Relaxed point defects in La6AgSb5 (I4/mmm)

Each is one defect in a periodic cell, named by the atoms that it adds and removes. Nearby atoms may have rearranged, and its site needn't be the most stable one. Unless it was free, the lattice is the bulk crystal's, which may come from another functional.

One La vacancy (Ag8La47Sb40, net moment 2.9 μB), relaxed in r2SCAN:
95
Lattice="-9.2923 0 0 0 -9.2923 0 -2.3231 -2.3231 36.5423" pbc="T T T"
La -7.227 -9.014 0
La -2.059 -9.008 0
La -4.646 -6.969 0
La -7.233 -4.931 0
La -2.065 -4.925 0
La -4.646 -2.323 0
La 0 -2.323 0
Sb -4.646 -9.275 2.483
Sb -4.647 -4.663 2.483
Sb -9.292 -9.35 2.718
Sb -9.293 -4.588 2.718
La -7.019 -6.969 3.221
La -2.273 -6.969 3.221
La -6.95 -2.323 3.217
La -2.343 -2.323 3.216
La -9.292 -9.299 6.346
Sb -6.962 -6.969 6.341
Sb -2.329 -6.968 6.341
La -9.292 -4.639 6.346
Sb -6.956 -2.323 6.345
Sb -2.336 -2.322 6.345
La -4.646 -9.286 6.385
La -4.646 -4.651 6.385
Sb -9.292 -9.293 9.585
Sb -4.646 -9.291 9.595
La -6.974 -6.969 9.611
La -2.317 -6.968 9.611
Sb -9.292 -4.645 9.585
Sb -4.646 -4.647 9.595
La -6.972 -2.323 9.613
La -2.32 -2.323 9.613
La -9.292 -9.292 12.835
La -4.646 -9.292 12.84
Sb -6.969 -6.969 12.843
Sb -2.322 -6.969 12.842
La -9.292 -4.645 12.835
La -4.646 -4.646 12.841
Sb -6.968 -2.323 12.845
Sb -2.323 -2.323 12.845
La -6.969 -6.969 15.967
La -2.322 -6.969 15.966
La -6.969 -2.323 15.969
La -2.322 -2.323 15.969
Sb -9.292 -9.292 16.384
Sb -4.646 -9.292 16.387
Sb -9.292 -4.646 16.386
Sb -4.646 -4.646 16.387
Ag -6.971 -9.291 18.271
Ag -2.322 -9.29 18.271
Ag -9.293 -6.972 18.271
Ag -4.645 -6.971 18.271
Ag -6.97 -4.647 18.271
Ag -2.323 -4.648 18.271
Ag -9.292 -2.321 18.271
Ag -4.645 -2.322 18.272
Sb -6.97 -6.97 20.155
Sb -2.323 -6.97 20.158
Sb -6.97 -2.323 20.156
Sb -2.323 -2.323 20.156
La -9.293 -9.293 20.577
La -4.646 -9.293 20.576
La -9.293 -4.646 20.573
La -4.647 -4.646 20.573
Sb -9.293 -9.293 23.7
Sb -4.647 -9.293 23.699
La -6.97 -6.97 23.702
La -2.324 -6.969 23.707
Sb -9.293 -4.647 23.698
Sb -4.647 -4.647 23.698
La -6.97 -2.323 23.702
La -2.324 -2.324 23.707
La -9.298 -9.293 26.931
La -4.641 -9.293 26.931
Sb -6.97 -6.971 26.947
La -9.296 -4.647 26.929
La -4.644 -4.647 26.929
Sb -6.97 -2.322 26.947
Sb -2.324 -6.969 26.958
Sb -2.323 -2.325 26.957
Sb -9.286 -9.293 30.202
Sb -4.653 -9.293 30.201
La -6.97 -6.975 30.157
La -2.323 -6.962 30.196
Sb -9.28 -4.647 30.198
Sb -4.66 -4.647 30.198
La -6.969 -2.318 30.157
La -2.323 -2.331 30.196
La -9.342 -9.293 33.321
La -4.596 -9.292 33.321
La -9.272 -4.646 33.326
La -4.666 -4.646 33.326
Sb -2.324 -6.912 33.824
Sb -2.322 -2.381 33.825
Sb -6.97 -6.986 34.059
Sb -6.968 -2.306 34.059

One Ag vacancy (Ag7La48Sb40), relaxed in r2SCAN:
95
Lattice="-9.2923 0 0 0 -9.2923 0 -2.3231 -2.3231 36.5423" pbc="T T T"
La -2.323 -9.291 0.001
La -9.291 -6.97 0.001
La -4.647 -6.97 0
La -6.969 -4.647 -0.001
La -2.324 -4.647 0.001
La -9.291 -2.322 -0.001
La -4.647 -2.323 -0.001
La -6.969 0.001 0
Sb -9.292 -9.291 2.582
Sb -4.646 -9.291 2.582
Sb -9.292 -4.648 2.581
Sb -4.646 -4.647 2.581
La -6.969 -2.323 3.246
La -2.323 -2.323 3.246
La -6.969 -6.969 3.256
La -2.323 -6.969 3.256
La -9.292 -9.291 6.409
La -4.646 -9.29 6.407
Sb -6.969 -6.968 6.389
Sb -2.322 -6.968 6.389
La -9.292 -4.647 6.409
La -4.646 -4.648 6.407
Sb -6.969 -2.322 6.372
Sb -2.323 -2.322 6.372
Sb -9.292 -9.291 9.63
Sb -4.646 -9.289 9.627
Sb -9.292 -4.647 9.63
Sb -4.646 -4.648 9.627
La -6.968 -2.322 9.634
La -2.324 -2.323 9.634
La -6.97 -6.969 9.668
La -2.322 -6.969 9.668
La -9.292 -9.293 12.876
La -4.646 -9.28 12.871
Sb -6.973 -6.968 12.927
Sb -2.318 -6.968 12.928
La -4.646 -4.658 12.871
La -9.292 -4.644 12.876
Sb -6.964 -2.322 12.854
Sb -2.327 -2.322 12.853
La -6.985 -2.323 15.958
La -2.307 -2.322 15.958
La -7.046 -6.969 16.084
La -2.246 -6.969 16.084
Sb -9.292 -9.305 16.443
Sb -4.646 -9.291 16.395
Sb -9.292 -4.633 16.443
Sb -4.646 -4.647 16.395
Ag -6.934 -9.327 18.271
Ag -2.359 -9.327 18.271
Ag -4.646 -6.969 18.264
Ag -6.934 -4.61 18.271
Ag -2.359 -4.61 18.271
Ag -9.292 -2.323 18.278
Ag -4.646 -2.323 18.271
Sb -6.957 -6.97 20.099
Sb -2.336 -6.969 20.099
Sb -6.971 -2.323 20.148
Sb -2.323 -2.323 20.148
La -9.293 -9.215 20.458
La -9.293 -4.724 20.458
La -4.647 -9.277 20.584
La -4.647 -4.662 20.585
Sb -9.293 -9.288 23.615
Sb -9.293 -4.651 23.615
Sb -4.647 -9.297 23.689
La -6.969 -6.97 23.666
La -2.325 -6.97 23.666
Sb -4.647 -4.642 23.689
La -6.982 -2.323 23.671
La -2.312 -2.323 23.671
La -9.293 -9.292 26.874
La -4.647 -9.293 26.908
Sb -6.971 -6.969 26.913
Sb -2.322 -6.969 26.913
La -9.293 -4.648 26.874
La -4.647 -4.646 26.908
Sb -6.972 -2.323 26.915
Sb -2.321 -2.323 26.915
La -6.971 -6.969 30.133
La -2.322 -6.969 30.133
La -6.972 -2.323 30.135
La -2.321 -2.323 30.135
Sb -9.293 -9.292 30.153
Sb -4.647 -9.293 30.17
Sb -9.293 -4.647 30.154
Sb -4.647 -4.646 30.17
La -9.292 -9.292 33.286
La -4.646 -9.292 33.296
La -9.292 -4.646 33.286
La -4.646 -4.647 33.296
Sb -6.971 -6.97 33.96
Sb -2.322 -6.97 33.961
Sb -6.97 -2.323 33.96
Sb -2.322 -2.323 33.961

One Sb vacancy (Ag8La48Sb39), relaxed in r2SCAN:
95
Lattice="-9.2923 0 0 0 -9.2923 0 -2.3231 -2.3231 36.5423" pbc="T T T"
La -4.645 -6.97 0.004
La 0 -6.973 0.005
La -6.97 -4.645 0.004
La -2.321 -4.647 0.004
La -4.647 -2.321 0.004
La 0.001 -2.319 0.005
La -6.973 0 0.005
La -2.319 0.001 0.005
Sb -9.292 -9.292 2.59
Sb -4.646 -9.292 2.583
Sb -9.292 -4.646 2.583
Sb -4.646 -4.646 2.581
La -6.967 -6.967 3.25
La -2.325 -6.967 3.251
La -6.967 -2.325 3.251
La -2.325 -2.325 3.251
La -9.292 -9.292 6.35
La -4.646 -9.292 6.401
Sb -6.969 -6.969 6.377
Sb -2.322 -6.968 6.377
La -9.292 -4.646 6.401
La -4.646 -4.646 6.393
Sb -6.968 -2.322 6.377
Sb -2.322 -2.322 6.377
Sb -9.292 -9.292 9.565
Sb -4.646 -9.292 9.631
La -6.959 -6.959 9.635
La -2.332 -6.959 9.635
Sb -9.292 -4.646 9.631
Sb -4.646 -4.646 9.623
La -6.959 -2.332 9.635
La -2.332 -2.332 9.635
La -9.291 -9.291 12.691
La -4.646 -9.292 12.876
Sb -6.985 -6.985 12.897
Sb -2.306 -6.985 12.897
La -9.292 -4.646 12.876
La -4.646 -4.646 12.861
Sb -6.985 -2.306 12.897
Sb -2.306 -2.306 12.898
La -6.92 -6.92 16.044
La -2.373 -6.918 16.043
La -6.918 -2.373 16.043
La -2.374 -2.374 16.045
Sb -4.646 -4.646 16.254
Sb -4.646 -9.292 16.545
Sb -9.292 -4.646 16.545
Ag -7.237 -9.293 18.13
Ag -2.052 -9.29 18.126
Ag -9.293 -7.237 18.13
Ag -9.29 -2.052 18.126
Ag -4.645 -6.89 18.308
Ag -6.89 -4.645 18.308
Ag -2.404 -4.648 18.309
Ag -4.648 -2.404 18.309
Sb -6.972 -6.972 20.134
Sb -2.322 -6.972 20.139
Sb -6.972 -2.322 20.139
Sb -2.322 -2.322 20.134
La -4.646 -9.293 20.484
La -9.293 -4.646 20.484
La -9.294 -9.294 20.584
La -4.647 -4.647 20.626
Sb -4.647 -9.293 23.634
Sb -9.293 -4.647 23.634
Sb -9.293 -9.293 23.709
La -6.972 -6.972 23.684
La -2.321 -6.973 23.682
Sb -4.647 -4.647 23.721
La -6.973 -2.321 23.682
La -2.321 -2.321 23.683
La -9.293 -9.293 26.923
La -4.646 -9.293 26.895
Sb -6.97 -6.97 26.929
Sb -2.323 -6.969 26.929
La -9.293 -4.646 26.895
La -4.647 -4.647 26.927
Sb -6.969 -2.323 26.929
Sb -2.323 -2.323 26.929
Sb -9.293 -9.293 30.182
Sb -4.647 -9.293 30.166
La -6.969 -6.969 30.151
La -2.323 -6.97 30.151
Sb -9.293 -4.647 30.166
Sb -4.647 -4.647 30.184
La -6.97 -2.323 30.151
La -2.323 -2.323 30.152
La -9.292 -9.292 33.306
La -4.646 -9.292 33.297
La -9.292 -4.646 33.297
La -4.646 -4.646 33.307
Sb -6.969 -6.969 33.969
Sb -2.323 -6.969 33.969
Sb -6.969 -2.323 33.969
Sb -2.323 -2.323 33.967
